Relaxed structures: amorphous SiO2/HfO2 with an oxide layer of 75% Mo and 25% Lu

Each slab has the added oxide between SiO2 below and HfO2 above. Learned potentials melted, quenched and relaxed it. DFT then relaxed only its middle, for up to 12 steps.

A slab (Hf24Lu2Mo6O117Si24), relaxed in r2SCAN:
173
Lattice="10.5 0 0 0 10.5 0 0 0 31" pbc="T T F"
O 3.967 4.629 5.444
O 3.258 1.998 5.679
O 1.226 3.705 5.735
O 4.621 7.228 5.777
Si 2.859 3.557 6.039
O 6.643 5.344 6.107
Si 5.016 5.669 6.191
O 6.356 9.007 6.441
O 9.648 1.973 6.508
O 9.304 4.615 6.487
O 8.404 7.239 6.545
O 3.869 9.921 6.496
Si 10.417 3.417 6.718
Si 4.815 8.59 6.711
O 8.76 9.915 6.668
Si 3.644 0.997 6.926
Si 8.084 5.656 6.872
Si 7.81 8.662 7.073
Si 8.967 0.831 7.456
O 5.014 1.647 7.515
O 2.965 3.715 7.65
O 4.716 5.544 7.769
O 7.546 1.38 8.014
O 2.458 1.23 8.068
O 0.539 3.223 8.237
O 4.599 8.04 8.24
O 2.336 6.853 8.424
O 8.011 5.58 8.5
Si 2.073 2.758 8.603
Si 6.07 1.26 8.662
Si 3.93 6.607 8.667
O 7.625 8.585 8.707
O 9.85 0.458 8.751
O 5.637 10.237 9.03
O 10.43 6.488 9.224
O 0.984 8.976 9.316
Si 1.229 7.389 9.48
Si 9.039 5.802 9.749
O 5.885 2.187 9.941
Si 6.607 9.196 9.852
Si 0.183 10.229 9.91
O 2.573 3.11 10.089
O 4.048 6.058 10.171
O 9.195 4.288 10.327
O 1.045 0.92 10.619
O 5.794 7.997 10.566
O 8.532 6.695 11.014
O 1.79 7.173 10.997
O 7.245 10.053 11.089
O 9.905 9.547 11.172
Si 5.941 2.342 11.533
Si 3.091 6.336 11.457
Si 3.058 3.409 11.605
Si 8.851 3.635 11.77
O 7.42 2.876 11.857
O 4.64 3.236 11.892
O 2.645 4.905 12.018
Si 0.827 1.649 12.066
O 10.058 2.621 12.06
Si 5.575 7.499 12.092
O 6.439 6.179 12.428
O 4.015 7.219 12.447
O 5.746 0.992 12.46
O 2.208 2.352 12.506
Si 8.081 6.265 12.547
Si 6.864 10.218 12.749
O 8.748 4.822 12.849
Si 9.971 9.738 12.761
O 6.091 8.744 13.007
O 0.457 0.497 13.143
O 8.474 9.999 13.292
O 8.439 7.276 13.701
O 0.259 8.623 13.662
O 3.098 10.047 14.097
O 6.561 0.018 14.476
O 2.025 4.439 14.58
Hf 4.67 0.625 14.735
Mo 1.632 9.227 14.821
Lu 7.559 8.553 15.025
O 3.901 2.428 15.127
O 8.162 2.892 15.401
O 2.206 7.793 15.445
O 5.83 7.516 15.713
Mo 2.398 3.348 15.798
O 0.847 2.518 16.081
O 1 10.163 16.17
O 4.772 0.099 16.542
O 8.49 7.754 16.842
Mo 8.154 2.635 17.062
O 2.843 4.435 17.166
O 0.492 6.406 17.344
O 9.191 1.192 17.395
Mo 5.395 7.261 17.425
O 6.353 2.516 17.489
O 2.729 1.752 17.592
O 3.639 7.214 17.573
Hf 0.788 1.199 17.839
O 9.088 3.97 17.817
Hf 4.611 1.454 18.033
O 6.027 5.735 18.008
Mo 9.486 6.962 18.113
O 5.994 8.635 18.382
Hf 2.284 5.84 18.528
O 1.269 10.294 19.101
O 10 8.167 19.178
O 8.447 5.954 19.36
O 4.261 0.106 19.526
O 6.936 0.532 19.468
O 0.35 2.386 19.526
O 4.466 2.709 19.631
O 0.716 5.281 19.679
O 3.87 5.412 19.73
O 2.07 7.441 19.745
Lu 5.831 4.335 19.871
O 7.732 3.188 19.968
Hf 9.6 4.066 19.988
Hf 2.666 9.364 20.196
Mo 6.038 9.683 20.243
O 4.558 8.431 20.655
O 7.238 8.5 20.734
O 9.329 0.476 21.266
Hf 7.721 1.669 21.323
O 6.005 5.973 21.334
Hf 0.555 1.43 21.372
Hf 3.982 1.812 21.389
Hf 3.908 6.593 21.383
Hf 0.755 6.718 21.387
Hf 8.002 6.688 21.43
O 2.389 0.394 21.472
O 9.53 5.418 21.586
O 5.878 0.171 21.756
O 2.41 2.869 21.825
O 5.84 2.893 21.821
O 9.508 2.905 21.785
O 9.511 7.962 21.884
O 2.289 8.27 21.916
O 2.29 5.665 21.955
O 0.657 1.791 23.481
O 4.162 1.791 23.486
O 7.659 1.793 23.484
O 0.66 7.04 23.482
O 4.162 7.041 23.484
O 7.655 7.042 23.486
O 0.661 4.316 23.677
O 4.163 4.318 23.677
O 7.656 4.319 23.678
O 0.66 9.568 23.677
O 4.162 9.568 23.678
O 7.658 9.57 23.676
Hf 2.412 3.202 23.965
Hf 5.909 3.201 23.969
Hf 9.409 3.202 23.966
Hf 2.41 8.454 23.963
Hf 5.91 8.451 23.967
Hf 9.409 8.453 23.966
Hf 0.661 0.54 25.066
Hf 4.162 0.537 25.069
Hf 7.66 0.538 25.068
Hf 0.661 5.788 25.065
Hf 4.162 5.788 25.068
Hf 7.659 5.787 25.07
O 2.406 1.833 25.438
O 5.914 1.832 25.444
O 9.412 1.832 25.441
O 2.407 7.082 25.435
O 5.91 7.081 25.442
O 9.412 7.079 25.436
O 2.413 4.64 25.492
O 5.908 4.638 25.499
O 9.409 4.638 25.492
O 2.413 9.892 25.49
O 5.911 9.889 25.495
O 9.409 9.89 25.492

A slab (Hf24Lu2Mo6O117Si24), relaxed in r2SCAN:
173
Lattice="10.5 0 0 0 10.5 0 0 0 31" pbc="T T F"
O 2.502 4.258 5.414
O 5.231 5.897 5.636
O 10.445 3.09 5.833
Si 3.899 4.96 6.064
O 7.493 2.953 6.258
O 7.966 6.501 6.293
Si 1.437 3.488 6.427
O 4.702 3.563 6.391
Si 9.06 3.06 6.773
Si 6.396 6.218 6.78
O 0.376 6.528 6.806
O 3.147 6.063 7.036
O 2.119 2.193 7.091
Si 6.14 3.351 7.14
Si 9.309 6.097 7.176
O 9.16 4.525 7.417
O 5.918 7.503 7.636
O 6.425 4.864 7.718
Si 1.668 5.991 7.727
O 9.197 1.808 7.806
O 1.319 4.409 7.787
O 5.834 2.175 8.21
O 5.696 10.062 8.375
O 3.481 0.656 8.456
Si 2.323 1.757 8.644
O 9.209 6.753 8.624
Si 6.169 8.598 8.796
Si 5.029 0.92 8.875
O 7.749 8.847 8.987
O 0.892 1.212 9.165
O 1.892 6.64 9.206
Si 9.854 1.72 9.289
O 3.026 2.753 9.744
Si 8.937 7.972 9.664
O 9.854 3.161 10.014
O 5.284 8.1 10.07
O 10.167 8.97 10.136
O 9.069 0.75 10.293
O 5.066 1.119 10.466
O 7.677 4.474 10.636
O 10.364 5.542 10.643
Si 1.377 6.115 10.684
Si 4.075 2.31 10.943
Si 9.293 4.351 10.934
O 8.356 7.366 11.055
O 5.094 3.543 11.187
Si 9.906 10.213 11.223
O 2.355 4.974 11.372
Si 6.323 4.524 11.558
O 5.745 6.009 11.57
Si 5.307 7.561 11.595
O 1.432 7.404 11.68
O 0.621 0.597 11.947
O 3.178 1.616 12.104
O 8.874 9.603 12.319
O 3.912 7.591 12.418
Si 7.991 8.237 12.39
O 6.397 8.483 12.352
O 9.362 4.115 12.544
Si 1.717 1.526 12.831
Si 2.416 4.502 12.957
Si 2.407 7.369 12.98
O 1.48 3.156 13.077
O 6.795 4.133 13.086
O 3.916 4.202 13.582
O 8.351 7.29 13.637
Si 8.288 3.955 13.736
O 2.09 5.924 13.707
O 2.104 8.538 14.048
O 1.775 0.742 14.252
O 8.415 2.466 14.355
O 10.027 9.191 14.616
O 6.144 6.268 14.772
O 8.444 5.088 14.919
O 6.75 9.213 14.92
Mo 4.99 4.813 15.035
Si 7.75 6.597 14.957
Mo 1.05 9.664 15.11
O 10.451 3.372 15.62
O 5.959 3.61 15.826
O 0.229 6.439 15.929
Mo 9.144 1.861 15.997
O 10.42 0.702 16.112
O 3.976 5.483 16.174
O 7.608 0.795 16.291
O 8.042 7.45 16.316
O 2.965 2.966 16.362
Mo 7.2 9.363 16.556
Mo 10.49 4.869 16.666
O 1.22 8.945 16.701
O 4.816 1.226 17.403
O 8.811 2.672 17.495
O 5.782 9.282 17.501
O 1.359 4.776 17.732
O 9.104 5.244 17.719
Lu 10.047 7.763 17.69
Mo 3.315 2.149 17.812
Lu 6.532 2.44 17.8
O 8.73 9.449 17.761
O 2.049 0.865 17.895
O 4.888 3.588 18.437
O 6.997 0.964 19.389
O 2.688 3.159 19.416
O 0.004 6.365 19.464
O 0.105 8.912 19.488
O 7.194 3.634 19.584
O 3.522 5.896 19.646
O 7.023 6.158 19.562
O 3.533 8.894 19.634
O 3.646 0.878 19.746
O 10.479 0.896 19.654
O 10.43 3.769 19.782
Hf 5.359 4.994 19.84
O 7.04 8.968 19.83
Hf 1.801 10.339 19.841
Hf 1.681 4.957 19.9
Hf 8.778 10.224 19.876
Hf 8.782 5.016 19.951
Hf 5.284 10.134 19.962
Hf 3.504 7.523 21.117
Hf 3.486 2.311 21.182
Hf 7.034 2.311 21.16
Hf 10.494 2.314 21.152
Hf 7.015 7.53 21.182
Hf 0.071 7.657 21.156
O 8.699 1.199 21.348
O 1.762 1.191 21.384
O 5.364 1.167 21.4
O 5.178 3.739 21.45
O 1.729 6.452 21.353
O 5.274 6.474 21.373
O 8.811 6.473 21.374
O 1.811 3.762 21.627
O 8.705 3.754 21.634
O 1.737 9.01 21.555
O 5.22 8.976 21.62
O 8.905 9.033 21.559
O 0.011 2.607 23.266
O 3.509 2.607 23.267
O 7.011 2.609 23.265
O 0.013 7.857 23.268
O 3.51 7.857 23.269
O 7.014 7.858 23.268
O 0.017 5.134 23.463
O 3.516 5.133 23.462
O 7.016 5.135 23.46
O 0.015 10.383 23.462
O 3.515 10.383 23.462
O 7.015 10.384 23.46
Hf 5.266 4.02 23.75
Hf 1.765 4.018 23.752
Hf 8.766 4.021 23.75
Hf 1.764 9.269 23.754
Hf 5.265 9.271 23.752
Hf 8.765 9.27 23.753
Hf 7.016 1.356 24.849
Hf 0.015 1.355 24.85
Hf 3.516 1.356 24.851
Hf 0.017 6.605 24.853
Hf 3.517 6.603 24.853
Hf 7.017 6.605 24.852
O 1.762 2.648 25.225
O 5.263 2.65 25.221
O 8.763 2.65 25.222
O 1.762 7.898 25.228
O 5.263 7.899 25.224
O 8.765 7.899 25.226
O 1.766 0.207 25.276
O 5.267 0.208 25.275
O 8.765 0.208 25.276
O 1.768 5.457 25.277
O 5.268 5.458 25.276
O 8.767 5.458 25.276

A slab (Hf24Lu2Mo6O117Si24), relaxed in r2SCAN:
173
Lattice="10.5 0 0 0 10.5 0 0 0 30" pbc="T T F"
O 4.016 4.548 5.105
O 1.372 5.433 5.224
O 9.2 5.596 5.176
O 5.059 8.904 5.185
O 6.581 5.103 5.311
O 3.246 7.139 5.284
O 7.426 7.683 5.35
O 7.062 10.428 5.423
O 5.934 2.507 5.468
O 8.515 2.015 5.572
O 2.529 9.743 5.563
O 0.161 3.307 5.744
Si 2.9 5.617 5.692
Si 5.436 4.038 5.776
Si 7.759 6.128 5.759
O 0.315 0.647 5.874
Si 0.003 4.905 5.898
Si 3.629 8.592 5.856
Si 6.535 8.962 5.851
Si 7.073 1.446 6.002
Si 9.963 1.967 6.274
Si 1.467 10.311 6.647
O 2.956 5.472 7.317
O 5.168 4.098 7.391
O 7.894 6.068 7.37
O 0.84 8.974 7.366
O 10.377 5.223 7.497
O 3.792 8.636 7.492
O 6.391 8.9 7.49
O 7.075 1.338 7.621
O 2.117 0.875 7.721
O 9.82 1.981 7.894
O 5.305 6.587 7.851
Si 4.356 5.309 8.116
O 4.625 1.343 8.2
Si 5.158 8.145 8.233
Si 9.157 5.873 8.349
O 9.664 7.345 8.825
Si 0.07 8.681 8.772
Si 3.186 1.153 8.919
Si 6.099 1.592 8.869
O 9.691 10.025 8.985
Si 9.814 1.113 9.242
O 6.506 3.036 9.517
O 8.646 4.86 9.515
O 4.04 5.257 9.683
O 5.066 8.29 9.82
O 3.18 2.459 9.913
O 3.033 10.392 9.922
O 1.125 8.556 9.986
O 6.129 0.487 10.057
O 0.611 1.539 10.134
O 8.576 1.445 10.204
Si 7.44 4.117 10.323
O 6.402 5.224 10.823
Si 2.099 9.472 10.879
Si 4.819 5.287 11.11
Si 4.663 8.229 11.393
Si 3.517 2.571 11.513
Si 5.857 0.446 11.653
O 8.055 3.436 11.668
O 3.114 8.556 11.695
Si 0.827 1.393 11.752
Si 8.439 1.873 11.766
O 4.158 4.019 11.884
O 4.725 6.694 11.905
O 4.578 1.41 11.956
O 1.259 10.347 11.96
O 5.563 9.403 12.097
O 2.06 2.338 12.244
O 7.22 0.993 12.404
O 9.895 1.68 12.48
O 6.957 6.779 13.959
O 0.231 7.833 14.226
O 4.468 2.578 14.545
O 7.915 2.904 15.131
O 9.168 5.756 15.274
O 9 0.453 15.645
O 5.923 0.717 15.616
Mo 7.211 6.976 15.605
Mo 10.471 6.962 15.631
O 1.422 5.885 15.764
Mo 3.659 1.976 15.892
Mo 7.518 1.43 15.977
O 2.21 2.991 15.998
O 5.989 8.148 16.135
O 3.318 0.096 16.211
O 8.728 8.055 16.199
O 6.898 5.501 16.551
Lu 8.62 4.264 16.962
O 0.55 8.332 17.032
O 3.695 5.119 17.211
Hf 1.504 4.511 17.265
Hf 9.262 9.733 17.314
Lu 5.381 9.785 17.334
O 4.43 2.359 17.426
O 0.025 3.19 17.35
O 7.452 2.412 17.535
O 3.609 8.036 17.547
O 7.408 10.279 17.504
Hf 2.041 9.73 17.566
O 0.453 0.421 17.761
O 10.143 5.865 17.778
Mo 3.873 6.424 18.349
O 5.614 6.479 18.675
O 1.963 5.913 18.818
O 2.882 0.363 19.003
O 2.096 3.291 19.03
O 5.598 0.774 19.241
Hf 0.095 2.198 19.173
O 8.886 3.61 19.188
Hf 0.277 7.257 19.19
O 9.311 8.739 19.187
O 1.826 8.579 19.293
O 8.984 0.981 19.367
O 5.607 8.853 19.424
Hf 3.992 2.206 19.573
O 5.585 3.309 19.58
Hf 7.209 2.211 19.651
O 3.845 6.041 20.318
O 0.616 0.64 20.615
Hf 2.052 4.647 20.714
O 0.18 5.929 20.674
O 7.467 6.004 20.691
Hf 5.79 6.988 20.68
Hf 2.22 9.877 20.788
Hf 9.339 10.03 20.788
Mo 5.621 10.076 20.81
Hf 8.95 4.74 20.865
O 7.217 0.495 21.077
O 0.355 3.38 21.056
O 4.076 0.616 21.165
O 3.451 3.299 21.219
O 7.658 3.206 21.334
O 4.096 8.614 21.308
O 7.016 8.557 21.327
O 0.361 8.698 21.304
O 2.108 4.585 22.902
O 5.61 4.586 22.901
O 9.108 4.585 22.901
O 2.107 9.837 22.914
O 5.61 9.836 22.912
O 9.106 9.837 22.916
O 2.108 2.056 23.101
O 5.605 2.057 23.102
O 9.106 2.058 23.103
O 2.108 7.311 23.106
O 5.606 7.31 23.105
O 9.108 7.31 23.107
Hf 0.358 3.171 23.383
Hf 3.857 3.17 23.385
Hf 7.356 3.172 23.384
Hf 0.358 8.425 23.398
Hf 3.858 8.423 23.396
Hf 7.357 8.424 23.397
Hf 2.107 0.588 24.496
Hf 5.607 0.585 24.495
Hf 9.106 0.589 24.497
Hf 2.107 5.832 24.488
Hf 5.606 5.833 24.488
Hf 9.107 5.831 24.488
O 0.357 1.733 24.913
O 3.855 1.731 24.916
O 7.355 1.733 24.914
O 0.357 4.537 24.858
O 3.858 4.536 24.858
O 7.36 4.538 24.858
O 0.357 6.977 24.917
O 3.856 6.977 24.918
O 7.355 6.978 24.917
O 0.358 9.791 24.873
O 3.861 9.789 24.87
O 7.355 9.79 24.872

A slab (Hf24Lu2Mo6O117Si24), relaxed in r2SCAN:
173
Lattice="10.5 0 0 0 10.5 0 0 0 31" pbc="T T F"
O 6.726 3.791 5.421
O 4.233 2.712 5.491
O 1.91 1.123 5.88
O 9.252 4.657 5.917
Si 5.255 3.833 6.106
O 4.84 5.424 6.085
O 0.233 6.815 6.234
O 0.331 9.541 6.256
Si 3.357 1.663 6.407
Si 7.985 3.82 6.449
O 4.16 0.255 6.635
O 8.543 8.26 6.71
O 8.288 2.269 6.767
Si 10.364 5.351 6.872
Si 10.164 8.204 6.869
Si 1.011 0.326 6.982
O 1.026 4.237 7.015
O 6.202 9.382 7.109
O 4.175 7.852 7.241
Si 4.406 6.244 7.45
Si 4.647 9.438 7.488
O 10.489 1.35 7.687
O 2.946 2.609 7.688
O 5.408 3.419 7.703
O 7.623 4.59 7.839
O 3.037 5.492 7.841
Si 7.622 9.087 7.762
Si 8.918 1.454 8.005
Si 2.288 4.052 8.016
O 8.337 10.475 8.099
O 1.908 10.267 8.206
O 9.9 5.67 8.405
O 10.433 8.205 8.483
Si 6.268 4.406 8.692
O 5.475 5.844 8.659
O 4.267 9.809 9.029
O 7.386 8.302 9.148
O 8.599 2.178 9.403
Si 10.288 6.881 9.41
O 1.833 4.106 9.591
Si 2.818 10.292 9.572
O 3.09 1.3 10.098
O 6.628 3.789 10.15
O 1.164 6.596 10.162
Si 7.791 2.753 10.639
O 9.189 7.143 10.567
Si 1.741 5.238 10.749
Si 7.79 7.951 10.671
O 2.29 9.429 10.826
O 1.068 2.258 11.319
O 7.147 1.477 11.418
O 3.141 5.597 11.424
Si 2.648 1.86 11.54
O 8.99 3.464 11.473
O 6.766 6.98 11.461
O 7.911 9.358 11.493
O 3.626 3.11 11.909
Si 10.484 3.187 12.015
O 0.752 4.694 12.015
Si 7.995 0.294 12.169
O 9.504 0.905 12.412
Si 3.798 4.602 12.519
O 2.735 0.764 12.693
O 5.3 5.105 12.73
Si 6.512 6.178 12.847
O 4.007 8.385 12.793
Mo 2.586 9.303 12.784
O 1.27 8.28 13.146
O 7.757 5.218 13.246
O 10.432 2.926 13.628
O 7.644 0.384 13.786
O 2.992 4.635 13.915
O 6.334 7.238 14.068
Mo 9.057 1.561 14.242
Hf 0.962 4.866 14.485
Si 8.093 4.677 14.743
O 8.1 3.007 14.78
O 2.754 9.858 14.809
O 9.591 5.156 15.018
O 9.874 0.825 15.478
O 3.894 1.686 15.688
O 1.553 3.5 15.732
O 1.468 6.338 15.713
O 6.933 5.053 15.77
Mo 5.614 7.27 15.82
O 4.338 6.054 15.927
Lu 3.832 3.882 16.015
O 4.917 8.816 15.958
Mo 3.044 0.279 16.33
O 1.559 1.203 16.953
O 1.805 8.939 16.984
Si 1.361 2.819 17.228
O 6.592 7.059 17.288
Mo 1.508 7.273 17.297
O 5.143 3.738 17.647
O 2.727 3.44 17.85
O 0.029 3.255 17.886
Hf 6.736 4.912 17.857
O 3.886 10.491 17.859
O 8.881 0.258 18.118
O 7.893 3.374 18.067
O 10.441 7.113 18.075
O 2.813 6.605 18.301
Hf 9.279 3.592 19.433
O 8.033 5.507 19.388
Hf 4.096 3.404 19.455
O 5.45 5.343 19.572
O 0.252 9.245 19.646
O 5.315 1.72 19.723
Mo 9.319 10.399 19.691
O 5.224 8.706 19.843
O 8.326 8.684 19.75
O 2.806 8.782 19.788
O 0 5.205 19.908
O 10.104 1.677 20
O 2.748 1.937 20.042
Hf 9.298 6.961 20.044
Hf 3.998 7.052 20.128
Hf 4.033 10.453 20.082
O 3.019 4.824 20.403
O 7.87 0.358 20.865
O 7.847 3.409 21.005
Hf 1.227 1.604 21.335
Hf 6.522 1.843 21.319
Hf 6.681 5.243 21.261
Hf 1.477 8.834 21.316
Lu 6.772 8.763 21.261
Hf 1.379 5.323 21.353
O 7.924 6.817 21.522
O 2.577 7.056 21.549
O 2.618 0.002 21.594
O 5.33 3.543 21.73
O 5.312 6.847 21.744
O 0.088 7.112 21.663
O 5.347 0.074 21.758
O 0.522 3.473 21.799
O 0.063 10.444 21.831
O 1.28 1.751 23.441
O 6.53 1.754 23.44
O 1.278 5.241 23.442
O 6.529 5.244 23.442
O 1.276 8.742 23.438
O 6.526 8.747 23.437
O 4.003 1.744 23.641
O 9.251 1.745 23.635
O 4 5.242 23.641
O 9.251 5.244 23.638
O 3.998 8.74 23.635
O 9.249 8.745 23.629
Hf 5.117 3.493 23.928
Hf 10.367 3.494 23.925
Hf 5.112 6.991 23.924
Hf 10.363 6.994 23.921
Hf 5.112 10.492 23.922
Hf 10.364 10.495 23.92
Hf 2.528 1.741 25.028
Hf 7.779 1.743 25.024
Hf 2.527 5.239 25.029
Hf 7.778 5.244 25.027
Hf 2.526 8.738 25.025
Hf 7.777 8.744 25.02
O 1.234 3.494 25.402
O 6.484 3.497 25.404
O 8.926 3.492 25.448
O 1.23 6.991 25.397
O 6.482 6.998 25.395
O 8.923 6.997 25.446
O 1.23 10.495 25.394
O 3.671 10.486 25.448
O 6.481 10.497 25.394
O 8.923 10.492 25.445
O 3.676 3.489 25.454
O 3.671 6.991 25.452

A slab (Hf24Lu2Mo6O117Si24), relaxed in r2SCAN:
173
Lattice="10.5 0 0 0 10.5 0 0 0 31" pbc="T T F"
O 2.177 1.953 5.205
O 4.917 3.121 5.467
O 10.025 1.533 5.623
O 7.594 2.522 5.719
O 1.139 9.95 5.725
O 7.888 10.375 5.852
Si 1.027 1.058 5.983
Si 3.613 2.255 5.978
O 4.228 0.771 6.152
O 7.317 7.693 6.249
Si 8.544 1.323 6.268
Si 6.32 3.353 6.304
O 6.665 4.953 6.311
O 0.892 7.412 6.463
O 9.104 5.886 6.584
O 3.289 8.769 6.603
O 0.946 4.78 6.806
Si 1.653 8.799 6.772
Si 7.544 6.204 6.891
Si 7.343 9.203 6.852
Si 0.102 6.146 7.113
Si 4.272 9.977 7.121
O 5.803 9.532 7.244
O 3.107 3.1 7.278
O 1.308 1.248 7.589
O 6.145 2.661 7.782
Si 2.081 4.221 7.813
O 8.712 1.345 7.912
O 8.376 9.32 8.132
O 3.034 5.487 8.169
O 1.35 9.315 8.314
O 3.615 0.023 8.506
O 7.179 6.339 8.47
Si 2.012 0.276 8.7
O 10.498 6.438 8.693
Si 8.544 0.18 9.036
O 1.416 3.828 9.243
O 5.223 4.45 9.243
Si 5.846 2.983 9.324
Si 4.01 5.474 9.43
O 4.656 6.928 9.416
Si 6.247 6.903 9.652
O 6.527 8.452 9.777
O 7.329 0.249 10.135
O 9.819 0.279 10.062
O 1.954 1.009 10.11
O 4.829 1.98 10.086
O 7.216 2.991 10.19
Si 10.1 6.374 10.266
O 8.886 5.307 10.447
Si 1.749 4.445 10.722
O 3.25 5.041 10.774
Si 6.596 9.517 10.949
O 6.48 6.077 11.027
O 9.684 7.759 11.027
O 0.816 5.7 11.095
O 5.191 10.142 11.43
Si 4.883 1.23 11.537
Si 1.988 1.634 11.596
Si 7.815 5.441 11.648
Si 9.816 0.567 11.684
O 1.642 3.207 11.721
Si 7.453 2.622 11.762
O 8.811 1.806 12.009
O 7.311 8.737 12.169
O 0.763 0.909 12.323
O 3.446 1.39 12.252
O 6.127 1.896 12.357
Si 8.873 8.213 12.436
O 7.615 4.073 12.48
O 9.422 9.798 12.546
O 8.384 6.48 12.753
O 9.403 8.046 14.067
O 0.307 4.594 14.338
O 4.628 5.062 14.397
O 2.749 8.111 14.611
Lu 9.191 6.024 14.781
O 4.41 10.25 15.005
O 5.577 7.647 15.298
O 7.297 5.287 15.36
O 1.502 2.302 15.508
Mo 5.606 5.813 15.541
O 7.155 9.721 15.458
Hf 9.18 9.368 15.61
O 0.784 9.815 15.563
Mo 0.892 3.978 15.9
Mo 5.479 9.422 16.001
O 6.186 1.843 16.112
Mo 2.259 8.774 16.077
O 2.261 4.862 16.498
O 9.353 0.557 16.63
O 10.026 5.206 16.614
O 9.222 7.817 16.763
Hf 0.749 1.014 16.934
O 1.42 7.497 16.934
O 3.94 8.421 17.111
O 4.944 5.55 17.164
O 0.048 2.939 17.349
O 2.43 10.392 17.417
O 5.473 10.328 17.634
Mo 6.288 1.873 17.791
O 7.469 3.198 17.999
Lu 3.08 6.31 18.108
Hf 9.836 6.438 18.176
O 7.836 5.711 18.27
O 4.684 2.313 18.543
O 7.568 0.97 18.965
O 0.234 1.083 18.957
Hf 9.235 2.514 18.957
Hf 3.744 9.735 18.986
O 1.104 6.189 19.054
O 9.881 4.351 19.543
O 3.103 4.732 19.541
O 6.012 7.346 19.642
O 3.335 7.897 19.643
Mo 7.085 5.984 19.841
O 8.978 7.296 19.819
O 5.954 4.648 20.075
O 2.26 10.209 20.229
Hf 4.235 3.287 20.329
O 5.378 9.92 20.261
Hf 1.17 4.628 20.418
O 9.064 10.078 20.713
Hf 0.436 0.388 20.864
Hf 7.092 0.378 20.887
O 2.301 2.745 20.898
O 9.382 2.12 20.961
O 5.841 2.11 21.073
Hf 2.325 7.987 21.495
O 7.633 6.27 21.635
Hf 5.346 8.122 21.585
Hf 9.062 8.215 21.558
O 0.944 6.187 21.653
O 0.508 8.924 21.692
O 4.037 6.489 21.755
O 7.205 8.995 21.868
O 3.799 9.059 22.21
O 4.143 3.862 22.382
O 0.534 3.82 22.459
O 7.588 3.752 22.631
O 0.661 1.235 22.767
O 7.548 1.189 22.802
O 4.016 1.47 22.945
Hf 2.376 2.739 23.047
Hf 9.29 2.768 22.972
Hf 5.835 2.741 23.068
O 2.301 7.191 23.432
O 5.803 7.19 23.427
O 9.315 7.187 23.431
Hf 0.573 5.653 23.631
Hf 4.073 5.657 23.629
Hf 7.578 5.654 23.629
O 2.322 4.668 24.128
O 5.823 4.67 24.126
O 9.322 4.664 24.136
O 2.306 9.761 24.109
O 5.811 9.763 24.097
O 9.306 9.757 24.112
Hf 4.053 0.362 24.646
Hf 0.552 0.36 24.656
Hf 7.554 0.362 24.657
O 2.312 1.698 24.811
O 5.81 1.698 24.813
O 9.313 1.694 24.829
Hf 2.309 8.093 25.238
Hf 5.81 8.098 25.232
Hf 9.312 8.09 25.239
O 0.563 6.839 25.376
O 4.062 6.843 25.37
O 7.563 6.845 25.367
O 4.065 9.284 25.949
O 0.558 9.28 25.957
O 7.552 9.283 25.958
